Relaxed surfaces of SiCGa3N3 (Pmn21)

Miller indices refer to the conventional cell with roughly a = 3.1 Å, b = 10.9 Å, c = 5.1 Å. A slab's termination, or an adsorbate's site, needn't be the most stable one. Unless it was free, the lattice is the bulk crystal's, which may come from another functional.

A (120) slab (8 C, 24 Ga, 24 N and 8 Si atoms), relaxed in r2SCAN+rVV10:
64
Lattice="5.1387 0 0 0 12.5862 0 0 0 23.1299" pbc="T T F"
N 0.597 7.464 7.012
N 0.598 10.651 7.03
N 0.631 1.261 7.106
C 0.805 4.205 7.129
Ga 2.39 7.434 7.225
Ga 2.457 1.257 7.298
Ga 2.392 10.623 7.257
Si 2.501 4.287 7.367
Ga 0.038 5.84 7.784
N 3.204 5.818 7.849
Ga 5.127 9.051 7.81
Ga 5.132 12.232 7.833
Si 0.124 2.716 7.908
N 3.191 9.018 7.876
N 3.195 12.199 7.887
C 3.384 2.822 8.017
C 0.764 2.637 9.728
N 0.588 9.068 9.744
Si 2.636 2.74 9.808
N 0.584 5.897 9.751
Ga 2.509 5.861 9.779
Ga 2.519 9.037 9.774
N 0.595 12.273 9.786
Ga 2.574 12.257 9.814
N 3.168 4.241 10.619
Ga 0.028 4.258 10.61
N 3.164 7.441 10.637
Ga 5.108 7.473 10.631
N 3.168 10.614 10.634
Ga 5.112 10.651 10.634
Si 0.088 1.169 10.65
C 3.342 1.274 10.719
C 0.772 1.076 12.411
Si 2.657 1.18 12.48
N 0.598 4.322 12.495
Ga 2.543 4.285 12.496
N 0.595 7.495 12.492
Ga 2.539 7.463 12.499
N 0.599 10.694 12.511
Ga 2.597 10.678 12.519
Ga 0.004 2.678 13.316
N 3.164 2.663 13.344
Si 0.066 12.196 13.322
N 3.158 5.868 13.386
Ga 5.088 5.899 13.356
N 3.154 9.038 13.379
Ga 5.079 9.075 13.351
C 3.333 12.299 13.402
C 0.814 12.114 15.113
N 0.626 2.736 15.242
Si 2.693 12.219 15.222
Ga 2.562 2.703 15.297
N 0.621 5.918 15.254
Ga 2.558 5.885 15.32
N 0.635 9.117 15.281
Ga 2.607 9.095 15.346
Ga 5.026 1.092 15.832
Si 5.07 10.649 15.763
Ga 4.961 4.313 15.872
Ga 4.96 7.502 15.905
N 3.2 1.088 16.023
C 3.375 10.73 16.001
N 3.167 4.285 16.1
N 3.167 7.471 16.118

A (110) slab (8 C, 24 Ga, 24 N and 8 Si atoms), relaxed in r2SCAN+rVV10:
64
Lattice="5.1387 0 0 0 11.3509 0 0 0 25.7125" pbc="T T F"
N 0.637 9.334 6.962
Ga 2.477 9.42 7.144
C 3.389 11.023 7.578
N 0.596 6.165 7.673
Si 5.09 10.686 7.721
Ga 2.393 6.201 7.907
N 3.177 7.894 8.105
Ga 5.116 7.884 8.059
N 0.604 3.054 8.464
Ga 2.408 3.072 8.653
Ga 5.127 4.794 8.822
N 3.189 4.785 8.888
Si 2.671 0.042 9.226
C 0.794 11.282 9.234
Ga 0.025 1.72 9.664
N 3.183 1.687 9.711
N 0.589 8.42 9.948
Ga 2.58 8.419 9.975
Si 0.082 10.052 10.495
C 3.338 10.188 10.533
N 0.588 5.276 10.697
Ga 2.522 5.252 10.731
N 3.165 7.006 11.169
Ga 5.114 7.035 11.167
Ga 2.527 2.147 11.515
N 0.592 2.183 11.505
N 3.165 3.911 11.962
Ga 5.111 3.943 11.954
C 0.77 10.379 12.207
Si 2.651 10.491 12.248
Ga 0.016 0.807 12.735
N 3.164 0.788 12.744
N 0.595 7.523 12.969
Ga 2.585 7.504 12.977
Si 0.081 9.172 13.465
C 3.34 9.284 13.505
N 0.596 4.401 13.75
Ga 2.541 4.368 13.758
N 3.161 6.129 14.208
Ga 5.096 6.165 14.198
N 0.596 1.306 14.543
Ga 2.544 1.277 14.545
N 3.157 3.036 15.016
Ga 5.092 3.06 14.981
C 0.769 9.475 15.179
Si 2.652 9.611 15.217
Ga 0.01 11.244 15.738
N 3.158 11.242 15.765
N 0.614 6.625 16.001
Ga 2.594 6.592 16.049
Si 0.102 8.27 16.487
C 3.363 8.381 16.479
N 0.619 3.526 16.824
Ga 2.558 3.518 16.89
Ga 4.977 5.24 17.059
N 3.173 5.257 17.248
N 0.608 0.418 17.608
Ga 2.546 0.428 17.653
Ga 4.963 2.111 17.805
N 3.166 2.147 18.039
Si 2.521 8.976 17.991
C 0.82 8.64 18.134
Ga 5.047 10.242 18.568
N 3.206 10.329 18.751

A (100) slab (8 C, 24 Ga, 24 N and 8 Si atoms), relaxed in r2SCAN+rVV10:
64
Lattice="5.1387 0 0 0 10.9081 0 0 0 24.9282" pbc="T T F"
N 0.619 5.951 6.919
N 3.192 7.779 6.923
N 3.208 2.162 6.963
C 0.819 0.364 7.058
Ga 5.057 2.033 7.118
Ga 2.429 6.115 7.127
Ga 5.005 7.63 7.109
Si 2.52 0.641 7.283
N 0.591 3.201 8.495
Ga 2.528 3.175 8.461
N 3.168 4.981 8.492
Ga 5.107 5.01 8.454
N 0.611 8.729 8.523
Ga 2.593 8.726 8.478
Si 0.104 10.442 8.533
C 3.364 10.555 8.572
C 0.764 0.327 10.132
Si 2.645 0.462 10.138
Ga 0.014 2.196 10.105
N 3.155 2.19 10.088
N 0.588 5.934 10.091
Ga 2.53 5.914 10.11
N 3.16 7.733 10.1
Ga 5.102 7.761 10.118
Ga 2.532 3.144 11.665
N 0.59 3.183 11.671
N 3.16 4.967 11.675
Ga 5.102 5.002 11.667
N 0.592 8.729 11.685
Ga 2.584 8.713 11.674
Si 0.08 10.453 11.685
C 3.337 10.573 11.683
C 0.768 0.335 13.245
Si 2.65 0.455 13.243
N 3.162 2.18 13.243
Ga 0.015 2.195 13.254
N 0.591 5.941 13.253
Ga 2.532 5.906 13.261
N 3.16 7.725 13.257
Ga 5.101 7.764 13.263
Ga 2.532 3.147 14.81
N 0.59 3.175 14.828
N 3.157 4.974 14.837
Ga 5.1 4.994 14.818
N 0.586 8.718 14.84
Ga 2.583 8.712 14.823
Si 0.076 10.446 14.791
C 3.334 10.581 14.796
C 0.795 0.354 16.356
Si 2.674 0.466 16.395
Ga 0.024 2.182 16.45
N 3.18 2.179 16.405
N 0.599 5.927 16.436
N 3.16 7.707 16.434
Ga 2.537 5.898 16.475
Ga 5.098 7.734 16.467
Si 5.089 10.267 17.645
Ga 2.436 3.278 17.819
Ga 4.998 4.793 17.801
Ga 2.487 8.876 17.81
C 3.388 10.545 17.87
N 0.623 3.129 18.005
N 3.188 4.957 18.009
N 0.639 8.746 17.965

A (160) slab (14 C, 42 Ga, 42 N and 14 Si atoms), relaxed in r2SCAN+rVV10:
112
Lattice="5.1387 0 0 0 21.7673 0 0 0 23.5882" pbc="T T F"
N 0.61 1.599 6.977
N 3.174 5.233 6.97
N 3.164 10.643 7.029
N 3.182 21.493 6.969
N 0.612 7.116 7.059
C 0.829 17.738 7.063
Ga 2.419 1.401 7.172
Ga 4.976 5.441 7.215
Ga 2.424 6.91 7.231
N 0.639 12.518 7.209
Ga 4.987 21.692 7.19
Ga 4.966 10.855 7.302
Ga 2.487 12.356 7.348
C 3.422 16.073 7.304
Si 0.034 16.183 7.381
Si 2.532 17.604 7.368
Ga 5.107 2.517 8.529
Ga 2.541 4.313 8.529
N 3.178 18.745 8.543
Ga 0.017 18.767 8.523
Ga 2.534 20.582 8.515
N 3.17 2.492 8.554
N 0.6 4.339 8.596
N 3.176 7.961 8.625
Ga 5.112 7.991 8.626
C 0.802 15.062 8.62
N 0.597 20.609 8.589
N 0.603 9.812 8.739
Ga 2.587 9.795 8.674
Si 0.103 13.339 8.672
Si 2.676 15.117 8.688
C 3.361 13.389 8.801
N 0.589 1.604 10.173
Ga 2.533 1.57 10.168
N 3.162 5.208 10.157
Ga 5.103 5.243 10.213
C 0.77 12.397 10.184
Ga 0.015 16.044 10.223
N 3.164 16.01 10.201
N 0.587 17.91 10.232
Ga 2.527 17.862 10.227
N 3.154 21.49 10.154
Ga 5.097 21.53 10.194
N 0.596 7.088 10.278
Ga 2.587 7.065 10.272
Si 0.085 10.651 10.265
C 3.338 10.693 10.346
Si 2.652 12.436 10.286
N 3.166 2.483 11.733
C 0.773 9.673 11.708
Ga 5.107 2.508 11.759
Ga 2.593 4.343 11.799
N 0.602 4.351 11.821
Si 0.087 7.928 11.783
Si 2.656 9.732 11.805
Ga 0.024 13.316 11.79
N 3.172 13.309 11.768
Ga 2.537 15.151 11.829
N 3.162 18.784 11.789
Ga 5.106 18.803 11.815
N 0.593 20.643 11.799
Ga 2.536 20.623 11.773
C 3.343 7.986 11.881
N 0.597 15.176 11.856
C 0.769 6.967 13.242
Si 0.083 5.223 13.302
Si 2.654 7.009 13.324
Ga 0.018 10.594 13.316
N 3.166 10.572 13.31
N 0.594 1.649 13.387
Ga 2.585 1.615 13.366
C 3.339 5.263 13.404
Ga 2.533 12.416 13.375
N 0.592 12.451 13.431
N 3.158 16.056 13.415
Ga 5.103 16.089 13.42
N 0.585 17.936 13.434
Ga 2.528 17.897 13.394
N 3.156 21.516 13.357
Ga 5.096 21.565 13.361
C 0.792 4.27 14.787
N 3.172 7.847 14.849
Si 0.106 2.543 14.9
Si 2.673 4.32 14.917
Ga 0.017 7.865 14.914
C 3.371 2.598 14.968
N 0.607 9.698 14.963
Ga 2.542 9.668 14.962
N 3.169 13.321 14.993
N 0.6 15.167 15.034
N 3.167 18.818 14.999
N 0.609 20.682 15.045
Ga 5.11 13.346 15.059
Ga 2.538 15.143 15.059
Ga 5.103 18.845 15.073
Ga 2.586 20.659 15.065
Si 5.102 0.056 16.22
Si 2.603 1.476 16.207
Ga 5.056 5.304 16.24
C 0.853 1.586 16.285
Ga 2.396 6.805 16.286
N 3.208 5.141 16.379
Ga 4.993 10.75 16.358
Ga 2.407 12.218 16.373
Ga 4.989 16.258 16.416
Ga 2.418 17.735 16.398
N 3.181 10.543 16.529
C 3.398 21.689 16.526
N 0.594 7.016 16.559
N 0.605 12.426 16.618
N 3.179 16.06 16.611
N 0.612 17.934 16.619
